Relaxed structures from a DFT study of Ge on Co's site at the basal ⟨a⟩ edge dislocation in Co (P63/mmc)

They can include metastable forms and reference structures, such as a clean host or a free molecule. Learned potentials proposed many of the starting structures, and made any amorphous part.

The defect in the perfect supercell (Co255Ge, net moment 419.9 μB), relaxed in RPBE with the first 22 atoms held:
256
Lattice="20.1267 0 0 10.0633 16.312 0 0 0 8.7151" pbc="T T T"
Co 8.805 6.117 0.726
Co 11.321 6.117 0.726
Co 18.869 10.195 0.726
Co 21.385 10.195 0.726
Co 10.063 0 1.453
Co 10.063 4.078 1.453
Co 20.127 12.234 1.453
Co 10.063 2.039 2.905
Co 10.063 6.117 2.905
Co 20.127 10.195 2.905
Co 20.126 14.273 2.905
Co 8.805 6.117 5.084
Co 11.321 6.117 5.084
Co 18.869 10.195 5.084
Co 21.385 10.195 5.084
Co 10.063 0 5.81
Co 10.063 4.078 5.81
Co 20.127 12.234 5.81
Co 10.063 2.039 7.263
Co 10.063 6.117 7.263
Co 20.127 10.195 7.263
Co 20.126 14.273 7.263
Co 3.781 2.042 0.724
Co 6.292 2.039 0.727
Co 8.807 2.039 0.727
Co 11.321 2.039 0.726
Co 13.836 2.038 0.727
Co 16.347 2.041 0.725
Co 18.856 2.079 0.721
Co 21.399 2.081 0.72
Co 3.775 6.119 0.726
Co 6.29 6.117 0.726
Co 13.837 6.117 0.726
Co 16.352 6.119 0.726
Co 18.868 6.123 0.726
Co 21.387 6.123 0.726
Co 6.289 10.194 0.726
Co 8.804 10.189 0.726
Co 11.323 10.19 0.726
Co 13.839 10.194 0.726
Co 16.354 10.195 0.726
Co 23.9 10.195 0.726
Co 8.792 14.234 0.721
Co 11.335 14.233 0.72
Co 13.845 14.271 0.726
Co 16.355 14.273 0.728
Co 18.87 14.273 0.727
Co 21.384 14.273 0.727
Co 23.899 14.274 0.727
Co 26.41 14.271 0.726
Co 2.517 4.079 1.449
Co 17.607 4.079 1.449
Co 12.581 12.233 1.45
Co 27.67 12.233 1.45
Ge 0.001 0.001 1.45
Co 2.546 -0.001 1.452
Co 5.028 0 1.452
Co 7.55 0 1.452
Co 12.575 0 1.452
Co 15.097 0 1.452
Co 17.58 0 1.451
Co 5.032 4.079 1.451
Co 7.547 4.078 1.452
Co 12.578 4.078 1.452
Co 15.092 4.079 1.451
Co 20.126 4.096 1.451
Co 5.031 8.156 1.451
Co 7.545 8.155 1.452
Co 10.062 8.153 1.451
Co 12.578 8.155 1.451
Co 15.094 8.156 1.451
Co 17.609 8.157 1.451
Co 20.126 8.158 1.451
Co 22.642 8.157 1.451
Co 10.062 12.215 1.45
Co 15.095 12.233 1.451
Co 17.611 12.234 1.452
Co 22.641 12.234 1.452
Co 25.156 12.233 1.451
Co 2.524 2.044 2.909
Co 5.035 2.04 2.905
Co 7.549 2.039 2.905
Co 12.578 2.039 2.905
Co 15.092 2.04 2.905
Co 17.603 2.043 2.91
Co 20.127 2.079 2.918
Co 5.032 6.118 2.905
Co 7.548 6.116 2.905
Co 12.579 6.116 2.905
Co 15.095 6.117 2.905
Co 17.611 6.121 2.905
Co 20.127 6.123 2.907
Co 22.643 6.121 2.905
Co 7.548 10.191 2.905
Co 10.064 10.189 2.907
Co 12.58 10.191 2.906
Co 15.096 10.194 2.905
Co 17.612 10.196 2.905
Co 22.643 10.196 2.905
Co 25.158 10.195 2.905
Co 10.063 14.233 2.92
Co 12.588 14.269 2.91
Co 15.099 14.272 2.905
Co 17.613 14.273 2.906
Co 22.641 14.273 2.905
Co 25.155 14.272 2.905
Co 27.666 14.268 2.91
Co 3.779 0 3.631
Co 6.29 0 3.63
Co 8.805 0 3.632
Co 11.319 0 3.631
Co 13.834 0 3.63
Co 16.345 0 3.631
Co 3.773 4.08 3.629
Co 6.289 4.078 3.63
Co 8.804 4.078 3.631
Co 11.32 4.078 3.631
Co 13.835 4.078 3.63
Co 16.352 4.08 3.629
Co 18.868 4.079 3.632
Co 21.383 4.079 3.632
Co 6.288 8.155 3.63
Co 8.803 8.155 3.63
Co 11.32 8.155 3.63
Co 13.836 8.155 3.63
Co 16.351 8.156 3.63
Co 18.867 8.157 3.63
Co 21.384 8.157 3.63
Co 23.9 8.157 3.63
Co 8.804 12.233 3.633
Co 11.319 12.233 3.633
Co 13.836 12.231 3.629
Co 16.352 12.234 3.63
Co 18.868 12.234 3.631
Co 21.383 12.234 3.631
Co 23.898 12.234 3.63
Co 26.415 12.232 3.629
Co 1.273 -0.001 3.655
Co 18.852 -0.001 3.654
Co 1.26 2.042 5.088
Co 3.776 2.039 5.084
Co 6.292 2.039 5.084
Co 8.807 2.039 5.085
Co 11.321 2.039 5.084
Co 13.836 2.039 5.084
Co 16.351 2.04 5.085
Co 18.867 2.042 5.088
Co 3.774 6.118 5.084
Co 6.29 6.117 5.084
Co 13.837 6.117 5.084
Co 16.353 6.118 5.084
Co 18.869 6.12 5.085
Co 21.385 6.12 5.085
Co 6.29 10.194 5.084
Co 8.806 10.192 5.085
Co 11.322 10.192 5.085
Co 13.838 10.194 5.084
Co 16.354 10.195 5.084
Co 23.9 10.195 5.084
Co 8.804 14.27 5.089
Co 11.323 14.27 5.089
Co 13.84 14.272 5.085
Co 16.355 14.273 5.084
Co 18.87 14.273 5.085
Co 21.384 14.273 5.084
Co 23.899 14.273 5.084
Co 26.414 14.272 5.085
Co -0.001 0 5.812
Co 2.511 -0.001 5.808
Co 5.031 0 5.809
Co 7.547 0 5.81
Co 12.577 0 5.809
Co 15.093 0 5.809
Co 17.614 0 5.809
Co 2.516 4.08 5.808
Co 5.032 4.078 5.808
Co 7.547 4.077 5.809
Co 12.578 4.078 5.809
Co 15.093 4.078 5.808
Co 17.609 4.08 5.808
Co 20.125 4.082 5.811
Co 5.03 8.156 5.809
Co 7.546 8.155 5.809
Co 10.062 8.155 5.808
Co 12.578 8.155 5.809
Co 15.094 8.156 5.809
Co 17.609 8.157 5.809
Co 20.125 8.157 5.808
Co 22.641 8.157 5.809
Co 7.545 12.231 5.809
Co 10.062 12.23 5.812
Co 12.579 12.232 5.809
Co 15.095 12.234 5.808
Co 17.61 12.234 5.809
Co 22.641 12.234 5.809
Co 25.156 12.234 5.808
Co 2.523 2.041 7.259
Co 5.036 2.04 7.262
Co 7.549 2.039 7.263
Co 12.578 2.039 7.263
Co 15.092 2.04 7.262
Co 17.605 2.041 7.26
Co 20.127 2.046 7.257
Co 5.033 6.117 7.262
Co 7.548 6.116 7.263
Co 12.579 6.116 7.263
Co 15.094 6.117 7.262
Co 17.61 6.119 7.263
Co 20.127 6.121 7.263
Co 22.644 6.12 7.263
Co 7.547 10.193 7.263
Co 10.064 10.191 7.264
Co 12.581 10.193 7.263
Co 15.096 10.195 7.263
Co 17.611 10.196 7.263
Co 22.643 10.196 7.263
Co 25.158 10.195 7.262
Co 10.064 14.268 7.258
Co 12.586 14.272 7.261
Co 15.099 14.272 7.262
Co 17.613 14.273 7.263
Co 22.641 14.273 7.263
Co 25.155 14.272 7.262
Co 27.668 14.272 7.26
Co 1.274 0 7.962
Co 3.784 0 7.984
Co 6.291 0 7.989
Co 8.806 0 7.989
Co 11.319 0 7.988
Co 13.833 0 7.989
Co 16.342 0 7.985
Co 18.851 -0.001 7.963
Co 3.776 4.079 7.986
Co 6.29 4.078 7.988
Co 8.805 4.078 7.988
Co 11.319 4.078 7.988
Co 13.834 4.078 7.988
Co 16.349 4.08 7.986
Co 18.864 4.079 7.987
Co 21.387 4.08 7.986
Co 6.288 8.156 7.987
Co 8.804 8.155 7.987
Co 11.32 8.155 7.987
Co 13.836 8.156 7.987
Co 16.351 8.156 7.987
Co 18.867 8.157 7.987
Co 21.384 8.157 7.987
Co 23.9 8.156 7.987
Co 8.8 12.233 7.987
Co 11.323 12.233 7.987
Co 13.839 12.232 7.987
Co 16.353 12.234 7.988
Co 18.868 12.234 7.988
Co 21.383 12.234 7.988
Co 23.898 12.234 7.988
Co 26.412 12.233 7.987
